Relaxed structures from a DFT study of SiHN(CH3)2 adsorbed on Mo(321)

They can include metastable forms and reference structures, such as a clean host or a free molecule. Learned potentials proposed many of the starting structures, and made any amorphous part.

A slab (C2H7Mo66NSi), relaxed in rev-vdW-DF2 with the first 30 atoms held:
77
Lattice="9.9571 0 0 -1.9914 11.1768 0 0 0 25" pbc="T T F"
Mo 0 0 6
Mo 7.966 1.863 6
Mo 5.974 3.726 6
Mo 3.983 5.588 6
Mo 1.991 7.451 6
Mo 0 9.314 6
Mo 2.987 0.532 6.841
Mo 0.996 2.395 6.841
Mo 8.961 4.258 6.841
Mo 6.97 6.121 6.841
Mo 4.978 7.983 6.841
Mo 2.987 9.846 6.841
Mo 5.974 1.065 7.683
Mo 3.983 2.927 7.683
Mo 1.991 4.79 7.683
Mo 0 6.653 7.683
Mo 7.966 8.516 7.683
Mo 5.974 10.379 7.683
Mo 8.961 1.597 8.525
Mo 6.97 3.46 8.525
Mo 4.978 5.322 8.525
Mo 2.987 7.185 8.525
Mo 0.996 9.048 8.525
Mo -0.996 10.911 8.525
Mo 3.983 0.266 9.366
Mo 1.991 2.129 9.366
Mo 0 3.992 9.366
Mo 7.966 5.854 9.366
Mo 5.974 7.717 9.366
Mo 3.983 9.58 9.366
Mo 6.988 0.789 10.216
Mo 4.997 2.654 10.224
Mo 3.01 4.511 10.221
Mo 1.013 6.379 10.197
Mo -0.976 8.241 10.214
Mo 6.99 10.107 10.212
Mo 4.027 6.89 11.044
Mo 0.038 1.307 11.068
Mo 8.005 3.166 11.068
Mo 6.013 5.036 11.077
Mo 2.039 8.761 11.076
Mo 0.04 10.625 11.066
Mo 3.023 1.828 11.914
Mo 1.035 3.692 11.897
Mo -0.971 5.566 11.899
Mo 7.016 7.444 11.902
Mo 5.015 9.284 11.921
Mo 3.027 11.148 11.908
Mo 1.979 6.119 12.706
Mo 7.997 0.524 12.765
Mo 6.013 2.375 12.787
Mo 4.011 4.216 12.799
Mo 0.005 7.985 12.755
Mo 7.983 9.847 12.774
Mo 0.97 1.092 13.501
Mo 8.97 2.94 13.496
Mo 6.989 4.783 13.475
Mo 2.945 8.547 13.528
Mo 0.959 10.388 13.489
Mo 5.008 6.647 13.561
Mo 3.955 1.543 14.246
Mo -0.042 5.336 14.195
Mo 7.97 7.189 14.223
Mo 5.97 9.069 14.235
Mo 3.954 10.875 14.229
Mo 2.073 3.404 14.319
Si 3.096 5.788 14.864
H 4.65 6.269 15.367
N 2.705 4.663 16.239
H 4.663 3.848 16.284
H 0.82 5.565 16.644
C 3.842 4.076 16.979
C 1.631 5.037 17.177
H 3.519 3.145 17.474
H 1.209 4.137 17.65
H 4.212 4.778 17.749
H 2.012 5.715 17.962

A slab (C2H7Mo66NSi), relaxed in rev-vdW-DF2 with the first 30 atoms held:
77
Lattice="9.9571 0 0 -1.9914 11.1768 0 0 0 25" pbc="T T F"
Mo 0 0 6
Mo 7.966 1.863 6
Mo 5.974 3.726 6
Mo 3.983 5.588 6
Mo 1.991 7.451 6
Mo 0 9.314 6
Mo 2.987 0.532 6.841
Mo 0.996 2.395 6.841
Mo 8.961 4.258 6.841
Mo 6.97 6.121 6.841
Mo 4.978 7.983 6.841
Mo 2.987 9.846 6.841
Mo 5.974 1.065 7.683
Mo 3.983 2.927 7.683
Mo 1.991 4.79 7.683
Mo 0 6.653 7.683
Mo 7.966 8.516 7.683
Mo 5.974 10.379 7.683
Mo 8.961 1.597 8.525
Mo 6.97 3.46 8.525
Mo 4.978 5.322 8.525
Mo 2.987 7.185 8.525
Mo 0.996 9.048 8.525
Mo -0.996 10.911 8.525
Mo 3.983 0.266 9.366
Mo 1.991 2.129 9.366
Mo 0 3.992 9.366
Mo 7.966 5.854 9.366
Mo 5.974 7.717 9.366
Mo 3.983 9.58 9.366
Mo 6.99 0.788 10.22
Mo 4.999 2.649 10.225
Mo 3.009 4.51 10.204
Mo 1.003 6.381 10.18
Mo -0.977 8.246 10.221
Mo 6.987 10.107 10.216
Mo 4.015 6.909 11.044
Mo 0.043 1.309 11.082
Mo 8.009 3.169 11.068
Mo 6.014 5.035 11.064
Mo 2.036 8.761 11.065
Mo 0.043 10.625 11.074
Mo 3.024 1.838 11.919
Mo 1.04 3.707 11.901
Mo -0.961 5.569 11.889
Mo 7.021 7.432 11.893
Mo 5.013 9.273 11.93
Mo 3.022 11.127 11.927
Mo 1.993 6.136 12.652
Mo 0.009 7.99 12.741
Mo 7.987 0.525 12.768
Mo 6.006 2.379 12.786
Mo 4.021 4.233 12.771
Mo 7.982 9.851 12.783
Mo 0.961 1.088 13.492
Mo 8.956 2.962 13.505
Mo 6.986 4.784 13.482
Mo 4.979 6.627 13.518
Mo 0.967 10.394 13.487
Mo 2.932 8.515 13.67
Mo 3.95 1.6 14.236
Mo 0.015 5.321 14.237
Mo 7.959 7.158 14.2
Mo 5.986 9.054 14.229
Mo 3.971 10.893 14.227
Mo 2.036 3.543 14.271
Si 2.882 5.976 14.99
H 4.528 6.121 15.27
H 0.484 7.467 15.747
N 2.599 7.633 15.849
C 1.265 7.823 16.443
H 4.614 7.883 16.482
H 1.073 8.896 16.619
C 3.595 8.05 16.858
H 3.47 9.123 17.083
H 1.181 7.275 17.4
H 3.463 7.475 17.794

A slab (C2H7Mo66NSi), relaxed in rev-vdW-DF2 with the first 30 atoms held:
77
Lattice="9.9571 0 0 -1.9914 11.1768 0 0 0 25" pbc="T T F"
Mo 0 0 6
Mo 7.966 1.863 6
Mo 5.974 3.726 6
Mo 3.983 5.588 6
Mo 1.991 7.451 6
Mo 0 9.314 6
Mo 2.987 0.532 6.841
Mo 0.996 2.395 6.841
Mo 8.961 4.258 6.841
Mo 6.97 6.121 6.841
Mo 4.978 7.983 6.841
Mo 2.987 9.846 6.841
Mo 5.974 1.065 7.683
Mo 3.983 2.927 7.683
Mo 1.991 4.79 7.683
Mo 0 6.653 7.683
Mo 7.966 8.516 7.683
Mo 5.974 10.379 7.683
Mo 8.961 1.597 8.525
Mo 6.97 3.46 8.525
Mo 4.978 5.322 8.525
Mo 2.987 7.185 8.525
Mo 0.996 9.048 8.525
Mo -0.996 10.911 8.525
Mo 3.983 0.266 9.366
Mo 1.991 2.129 9.366
Mo 0 3.992 9.366
Mo 7.966 5.854 9.366
Mo 5.974 7.717 9.366
Mo 3.983 9.58 9.366
Mo 6.99 0.789 10.216
Mo 4.997 2.654 10.21
Mo 3.004 4.517 10.215
Mo 1.011 6.384 10.221
Mo -0.975 8.237 10.221
Mo 6.987 10.101 10.201
Mo 0.048 1.31 11.071
Mo 8.006 3.173 11.064
Mo 6.01 5.031 11.065
Mo 4.014 6.896 11.064
Mo 2.029 8.768 11.082
Mo 0.05 10.609 11.063
Mo 3.023 1.824 11.917
Mo 1.031 3.71 11.902
Mo -0.96 5.559 11.915
Mo 6.99 7.419 11.87
Mo 5.008 9.297 11.907
Mo 3.025 11.159 11.909
Mo 7.96 9.841 12.719
Mo 7.972 0.527 12.755
Mo 5.983 2.393 12.767
Mo 3.997 4.255 12.76
Mo 2.024 6.109 12.784
Mo 0.044 7.952 12.79
Mo 0.96 1.105 13.473
Mo 8.924 2.946 13.486
Mo 6.925 4.787 13.497
Mo 4.992 6.677 13.48
Mo 3.009 8.535 13.484
Mo 0.997 10.361 13.604
Mo 3.988 1.615 14.22
Mo 1.963 3.451 14.218
Mo 5.953 9.071 14.245
Mo 4.013 10.904 14.23
Mo -0.026 5.263 14.255
Mo 7.995 7.082 14.293
Si -1.034 9.279 14.921
H -1.225 7.83 15.847
N 0.291 10.008 15.903
H 1.38 8.193 16.054
H 1.231 0.652 16.221
C 1.962 0.005 16.731
C 1.169 9.089 16.655
H 2.877 0.597 16.917
H 2.123 9.596 16.877
H 0.693 8.784 17.605
H -0.452 10.868 17.704

A slab (C2H7Mo66NSi), relaxed in rev-vdW-DF2 with the first 30 atoms held:
77
Lattice="9.9571 0 0 -1.9914 11.1768 0 0 0 25" pbc="T T F"
Mo 0 0 6
Mo 7.966 1.863 6
Mo 5.974 3.726 6
Mo 3.983 5.588 6
Mo 1.991 7.451 6
Mo 0 9.314 6
Mo 2.987 0.532 6.841
Mo 0.996 2.395 6.841
Mo 8.961 4.258 6.841
Mo 6.97 6.121 6.841
Mo 4.978 7.983 6.841
Mo 2.987 9.846 6.841
Mo 5.974 1.065 7.683
Mo 3.983 2.927 7.683
Mo 1.991 4.79 7.683
Mo 0 6.653 7.683
Mo 7.966 8.516 7.683
Mo 5.974 10.379 7.683
Mo 8.961 1.597 8.525
Mo 6.97 3.46 8.525
Mo 4.978 5.322 8.525
Mo 2.987 7.185 8.525
Mo 0.996 9.048 8.525
Mo -0.996 10.911 8.525
Mo 3.983 0.266 9.366
Mo 1.991 2.129 9.366
Mo 0 3.992 9.366
Mo 7.966 5.854 9.366
Mo 5.974 7.717 9.366
Mo 3.983 9.58 9.366
Mo 6.977 0.791 10.178
Mo 4.996 2.657 10.217
Mo 3.005 4.521 10.218
Mo 1.019 6.382 10.222
Mo -0.972 8.244 10.22
Mo 6.991 10.101 10.205
Mo 0.044 1.296 11.062
Mo 8.007 3.168 11.059
Mo 6.014 5.035 11.061
Mo 4.023 6.896 11.075
Mo 2.032 8.764 11.078
Mo 0.04 10.63 11.083
Mo 3.024 1.85 11.907
Mo 1.03 3.687 11.924
Mo -0.953 5.564 11.906
Mo 7.013 7.422 11.906
Mo 4.991 9.292 11.884
Mo 3.01 11.166 11.877
Mo 7.93 0.518 12.668
Mo 5.971 2.391 12.734
Mo 4 4.258 12.778
Mo 2.017 6.112 12.774
Mo 0.044 7.97 12.785
Mo 8.011 9.816 12.774
Mo 8.923 2.936 13.502
Mo 6.945 4.808 13.468
Mo 4.953 6.647 13.491
Mo 3.021 8.585 13.498
Mo 1.019 10.406 13.502
Mo 0.906 1.039 13.583
Mo 3.964 1.583 14.215
Mo 1.96 3.431 14.227
Mo -0.024 5.31 14.225
Mo 6.049 8.991 14.242
Mo 7.957 7.14 14.251
Mo 4.08 10.995 14.344
Si 8.783 0.235 15.021
H 7.324 2.687 15.684
H 6.859 9.875 15.702
N 7.28 0.613 16.139
C 7.137 2.022 16.544
H 6.11 2.22 16.898
H 5.133 9.869 17.05
C 5.077 10.932 17.325
H 7.852 2.269 17.351
H 4.08 11.132 17.75
H 5.838 11.136 18.1

A slab (C2H7Mo66NSi), relaxed in rev-vdW-DF2 with the first 30 atoms held:
77
Lattice="9.9571 0 0 -1.9914 11.1768 0 0 0 25" pbc="T T F"
Mo 0 0 6
Mo 7.966 1.863 6
Mo 5.974 3.726 6
Mo 3.983 5.588 6
Mo 1.991 7.451 6
Mo 0 9.314 6
Mo 2.987 0.532 6.841
Mo 0.996 2.395 6.841
Mo 8.961 4.258 6.841
Mo 6.97 6.121 6.841
Mo 4.978 7.983 6.841
Mo 2.987 9.846 6.841
Mo 5.974 1.065 7.683
Mo 3.983 2.927 7.683
Mo 1.991 4.79 7.683
Mo 0 6.653 7.683
Mo 7.966 8.516 7.683
Mo 5.974 10.379 7.683
Mo 8.961 1.597 8.525
Mo 6.97 3.46 8.525
Mo 4.978 5.322 8.525
Mo 2.987 7.185 8.525
Mo 0.996 9.048 8.525
Mo -0.996 10.911 8.525
Mo 3.983 0.266 9.366
Mo 1.991 2.129 9.366
Mo 0 3.992 9.366
Mo 7.966 5.854 9.366
Mo 5.974 7.717 9.366
Mo 3.983 9.58 9.366
Mo 6.996 0.783 10.213
Mo 4.983 2.652 10.17
Mo 3.006 4.523 10.221
Mo 1.016 6.389 10.215
Mo -0.976 8.238 10.219
Mo 6.99 10.099 10.23
Mo 0.047 1.303 11.064
Mo 8.004 3.183 11.057
Mo 6.013 5.032 11.067
Mo 4.03 6.904 11.079
Mo 2.035 8.76 11.077
Mo 0.041 10.615 11.068
Mo 3.011 1.844 11.885
Mo 1.067 3.719 11.878
Mo -0.951 5.558 11.922
Mo 7.011 7.396 11.938
Mo 5.014 9.295 11.929
Mo 3.033 11.14 11.896
Mo 5.948 2.392 12.628
Mo 4.006 4.28 12.747
Mo 8 0.513 12.817
Mo 2.015 6.125 12.785
Mo 0.036 7.977 12.773
Mo 7.995 9.825 12.788
Mo 0.996 1.053 13.481
Mo 9.014 2.921 13.479
Mo 4.949 6.667 13.505
Mo 2.97 8.562 13.508
Mo 1.006 10.4 13.495
Mo 6.918 4.776 13.683
Mo 3.945 1.606 14.171
Mo 1.971 3.457 14.201
Mo -0.009 5.312 14.233
Mo 7.954 7.15 14.243
Mo 5.94 9.028 14.245
Mo 4.07 10.959 14.332
Si 7.039 2.381 14.844
H 6.508 3.965 15.371
N 6.585 1.228 16.183
H 8.561 0.48 16.345
H 4.662 2.112 16.484
C 7.705 0.702 16.997
C 5.47 1.621 17.064
H 5.396 10.953 17.505
H 5.049 0.738 17.57
H 8.016 1.44 17.758
H 5.804 2.351 17.823
